Relaxed structures: P-3m1 MgO2H2(0001) on P42/mnm MgF2(101)

6 cells of MgO2H2(0001) on 2 of MgF2(101), with [1-100] along [10-1]; the film is strained by +1.7% and −2.0% in the plane and +0.5% along its normal. The learned potential PET-MAD placed the film on the substrate, for up to three pairs of terminations. DFT then relaxed up to 6 Å on each side of the interface, with the rest of the substrate held and the rest of the film rigid, and the same atoms of each slab alone.

The interface (64 F, 48 H, 56 Mg and 48 O atoms), relaxed in r2SCAN+rVV10:
216
Lattice="0 5.495 0 -9.1727 0 0 0 0 51.84" pbc="T T F"
F -8.264 2.258 6.565
F -3.678 2.258 6.565
F -7.792 5.004 6.563
F -3.205 5.004 6.563
Mg -9.043 0.723 7.352
Mg -4.457 0.723 7.352
Mg -7.01 3.471 7.351
Mg -2.424 3.471 7.351
F -5.986 1.837 8.018
F -1.399 1.837 8.018
F -5.483 4.585 8.02
F -0.896 4.585 8.02
F -8.271 0.598 9.142
F -3.684 0.598 9.142
F -7.782 3.345 9.142
F -3.196 3.345 9.142
Mg -6.859 1.75 9.852
Mg -2.273 1.75 9.852
Mg -4.607 4.497 9.852
Mg -0.021 4.497 9.852
F -5.982 0.156 10.617
F -1.395 0.156 10.617
F -5.484 2.903 10.617
F -0.897 2.903 10.617
F -7.784 1.682 11.627
F -3.198 1.682 11.627
F -8.268 4.429 11.627
F -3.682 4.429 11.627
Mg -6.88 0.093 12.392
Mg -2.293 0.093 12.392
Mg -4.586 2.84 12.392
Mg 0 2.84 12.392
F -5.491 1.252 13.157
F -0.905 1.252 13.157
F -5.975 3.999 13.157
F -1.388 3.999 13.157
F -7.784 0.015 14.153
F -3.198 0.015 14.153
F -8.268 2.762 14.153
F -3.682 2.762 14.153
Mg -4.586 1.173 14.918
Mg 0 1.173 14.918
Mg -6.88 3.921 14.918
Mg -2.293 3.921 14.918
F -5.975 2.332 15.683
F -1.388 2.332 15.683
F -5.491 5.08 15.683
F -0.905 5.08 15.683
F -8.268 1.095 16.68
F -3.682 1.095 16.68
F -7.784 3.842 16.68
F -3.198 3.842 16.68
Mg -6.88 2.254 17.444
Mg -2.293 2.254 17.444
Mg -4.586 5.001 17.444
Mg 0 5.001 17.444
F -5.975 0.665 18.209
F -1.388 0.665 18.209
F -5.491 3.413 18.209
F -0.905 3.413 18.209
F -7.784 2.175 19.206
F -3.198 2.175 19.206
F -8.268 4.923 19.206
F -3.682 4.923 19.206
Mg -6.88 0.587 19.971
Mg -2.293 0.587 19.971
Mg -4.586 3.334 19.971
Mg 0 3.334 19.971
F -5.468 1.729 20.731
F -0.882 1.73 20.735
F -5.998 4.477 20.73
F -1.41 4.477 20.735
F -7.759 0.535 21.762
F -3.175 0.537 21.756
F -8.291 3.284 21.756
F -3.706 3.283 21.762
Mg -9.155 1.678 22.522
Mg -4.577 1.674 22.522
Mg -6.888 4.422 22.522
Mg -2.31 4.426 22.523
F -5.438 0.041 23.217
F -0.879 0.064 23.232
F -6.026 2.789 23.218
F -1.413 2.811 23.231
F -3.698 1.608 24.347
F -7.766 4.356 24.347
F -8.325 1.612 24.373
F -3.14 4.358 24.373
Mg -6.798 2.711 25.031
Mg -2.188 2.701 25.031
Mg -0.103 5.449 25.031
Mg -4.667 5.458 25.031
F -6 1.141 25.698
F -5.465 3.888 25.698
F -1.449 1.113 25.774
F -0.841 3.859 25.772
H -6.391 0.617 27.424
H -5.059 3.365 27.424
H -3.023 0.732 27.458
H -0.733 0.718 27.52
H -8.42 3.485 27.459
H -1.541 3.462 27.52
O -3.397 0.557 28.322
O -8.045 3.305 28.322
O -6.488 0.546 28.374
O -0.398 0.516 28.395
O -4.954 3.294 28.374
O -1.871 3.264 28.397
Mg -8.02 1.479 29.346
Mg -3.423 4.227 29.345
Mg -4.96 1.497 29.376
Mg -6.483 4.245 29.377
Mg -1.894 1.472 29.514
Mg -0.376 4.219 29.513
O -6.511 2.427 30.413
O -3.434 2.421 30.446
O -8.01 5.169 30.446
O -4.931 5.174 30.413
O -0.349 2.393 30.5
O -1.921 5.14 30.5
H -0.216 2.3 31.448
H -6.614 2.385 31.368
H -3.474 2.524 31.401
H -2.052 5.046 31.448
H -4.826 5.135 31.368
H -7.971 5.271 31.401
H -0.47 0.515 32.042
H -6.382 0.579 32.04
H -3.42 0.705 32.043
H -5.061 3.329 32.04
H -1.801 3.261 32.042
H -8.021 3.452 32.043
O -6.486 0.58 32.996
O -3.429 0.58 32.996
O -0.371 0.58 32.996
O -8.015 3.328 32.996
O -4.957 3.328 32.996
O -1.9 3.328 32.996
Mg -8.015 1.506 34.036
Mg -4.957 1.506 34.036
Mg -1.9 1.506 34.036
Mg -6.486 4.254 34.036
Mg -3.429 4.254 34.036
Mg -0.371 4.254 34.036
O -6.486 2.432 35.075
O -3.429 2.432 35.075
O -0.371 2.432 35.075
O -8.015 5.18 35.075
O -4.957 5.18 35.075
O -1.9 5.18 35.075
H -6.486 2.415 36.04
H -3.428 2.415 36.04
H -0.37 2.415 36.04
H -8.014 5.163 36.04
H -4.957 5.163 36.04
H -1.899 5.163 36.04
H -6.486 0.597 36.628
H -3.428 0.597 36.628
H -0.37 0.597 36.628
H -8.014 3.345 36.628
H -4.957 3.345 36.628
H -1.899 3.345 36.628
O -6.486 0.58 37.592
O -3.429 0.58 37.592
O -0.371 0.58 37.592
O -8.015 3.328 37.592
O -4.957 3.328 37.592
O -1.9 3.328 37.592
Mg -8.015 1.506 38.632
Mg -4.957 1.506 38.632
Mg -1.9 1.506 38.632
Mg -6.486 4.254 38.632
Mg -3.429 4.254 38.632
Mg -0.371 4.254 38.632
O -6.486 2.432 39.672
O -3.429 2.432 39.672
O -0.371 2.432 39.672
O -8.015 5.18 39.672
O -4.957 5.18 39.672
O -1.9 5.18 39.672
H -6.486 2.415 40.637
H -3.428 2.415 40.637
H -0.37 2.415 40.637
H -8.014 5.163 40.637
H -4.957 5.163 40.637
H -1.899 5.163 40.637
H -6.491 0.603 41.269
H -3.433 0.603 41.269
H -0.376 0.603 41.269
H -8.02 3.351 41.269
H -4.962 3.351 41.269
H -1.905 3.351 41.269
O -6.485 0.58 42.228
O -3.427 0.58 42.228
O -0.37 0.58 42.228
O -8.014 3.327 42.228
O -4.956 3.327 42.228
O -1.899 3.327 42.228
Mg -8.015 1.509 43.275
Mg -4.958 1.509 43.275
Mg -1.9 1.509 43.275
Mg -6.486 4.256 43.275
Mg -3.429 4.256 43.275
Mg -0.371 4.256 43.275
O -6.486 2.438 44.299
O -3.428 2.438 44.299
O -0.371 2.438 44.299
O -8.015 5.186 44.299
O -4.957 5.186 44.299
O -1.9 5.186 44.299
H -6.481 2.41 45.254
H -3.423 2.41 45.254
H -0.366 2.41 45.254
H -8.009 5.158 45.254
H -4.952 5.158 45.254
H -1.894 5.158 45.254

The strained slab of P-3m1 MgO2H2(0001) alone (48 H, 24 Mg and 48 O atoms), relaxed in r2SCAN+rVV10:
120
Lattice="0 5.495 0 -9.1727 0 0 0 0 32" pbc="T T F"
H -6.482 0.603 7.078
H -3.424 0.603 7.078
H -0.367 0.603 7.078
H -8.011 3.35 7.078
H -4.953 3.35 7.078
H -1.896 3.35 7.078
O -6.483 0.579 8.034
O -3.426 0.579 8.034
O -0.368 0.579 8.034
O -8.012 3.327 8.034
O -4.955 3.327 8.034
O -1.897 3.327 8.034
Mg -8.012 1.508 9.067
Mg -4.955 1.508 9.067
Mg -1.897 1.508 9.067
Mg -6.483 4.256 9.067
Mg -3.426 4.256 9.067
Mg -0.368 4.256 9.067
O -6.483 2.434 10.111
O -3.426 2.434 10.111
O -0.368 2.434 10.111
O -8.012 5.181 10.111
O -4.955 5.181 10.111
O -1.897 5.181 10.111
H -6.483 2.416 11.071
H -3.425 2.416 11.071
H -0.367 2.416 11.071
H -8.011 5.163 11.071
H -4.954 5.163 11.071
H -1.896 5.163 11.071
H -6.482 0.606 11.699
H -3.424 0.606 11.699
H -0.367 0.606 11.699
H -8.011 3.354 11.699
H -4.953 3.354 11.699
H -1.896 3.354 11.699
O -6.482 0.589 12.659
O -3.424 0.589 12.659
O -0.367 0.589 12.659
O -8.011 3.336 12.659
O -4.953 3.336 12.659
O -1.895 3.336 12.659
Mg -8.011 1.515 13.699
Mg -4.953 1.515 13.699
Mg -1.895 1.515 13.699
Mg -6.482 4.262 13.699
Mg -3.424 4.262 13.699
Mg -0.367 4.262 13.699
O -6.482 2.441 14.739
O -3.424 2.441 14.739
O -0.367 2.441 14.739
O -8.011 5.188 14.739
O -4.953 5.188 14.739
O -1.895 5.188 14.739
H -6.481 2.424 15.704
H -3.424 2.424 15.704
H -0.366 2.424 15.704
H -8.01 5.171 15.704
H -4.952 5.171 15.704
H -1.895 5.171 15.704
H -6.481 0.606 16.291
H -3.424 0.606 16.291
H -0.366 0.606 16.291
H -8.01 3.353 16.291
H -4.952 3.353 16.291
H -1.895 3.353 16.291
O -6.482 0.589 17.256
O -3.424 0.589 17.256
O -0.367 0.589 17.256
O -8.011 3.336 17.256
O -4.953 3.336 17.256
O -1.895 3.336 17.256
Mg -8.011 1.515 18.296
Mg -4.953 1.515 18.296
Mg -1.895 1.515 18.296
Mg -6.482 4.262 18.296
Mg -3.424 4.262 18.296
Mg -0.367 4.262 18.296
O -6.482 2.441 19.336
O -3.424 2.441 19.336
O -0.367 2.441 19.336
O -8.011 5.188 19.336
O -4.953 5.188 19.336
O -1.895 5.188 19.336
H -6.481 2.424 20.3
H -3.424 2.424 20.3
H -0.366 2.424 20.3
H -8.01 5.171 20.3
H -4.952 5.171 20.3
H -1.895 5.171 20.3
H -6.487 0.612 20.933
H -3.429 0.612 20.933
H -0.371 0.612 20.933
H -8.015 3.359 20.933
H -4.958 3.359 20.933
H -1.9 3.359 20.933
O -6.48 0.588 21.892
O -3.423 0.588 21.892
O -0.365 0.588 21.892
O -8.009 3.336 21.892
O -4.952 3.336 21.892
O -1.894 3.336 21.892
Mg -8.011 1.517 22.938
Mg -4.953 1.517 22.938
Mg -1.896 1.517 22.938
Mg -6.482 4.265 22.938
Mg -3.424 4.265 22.938
Mg -0.367 4.265 22.938
O -6.482 2.447 23.962
O -3.424 2.447 23.962
O -0.366 2.447 23.962
O -8.01 5.194 23.962
O -4.953 5.194 23.962
O -1.895 5.194 23.962
H -6.476 2.419 24.917
H -3.419 2.419 24.917
H -0.361 2.419 24.917
H -8.005 5.166 24.917
H -4.947 5.166 24.917
H -1.89 5.166 24.917
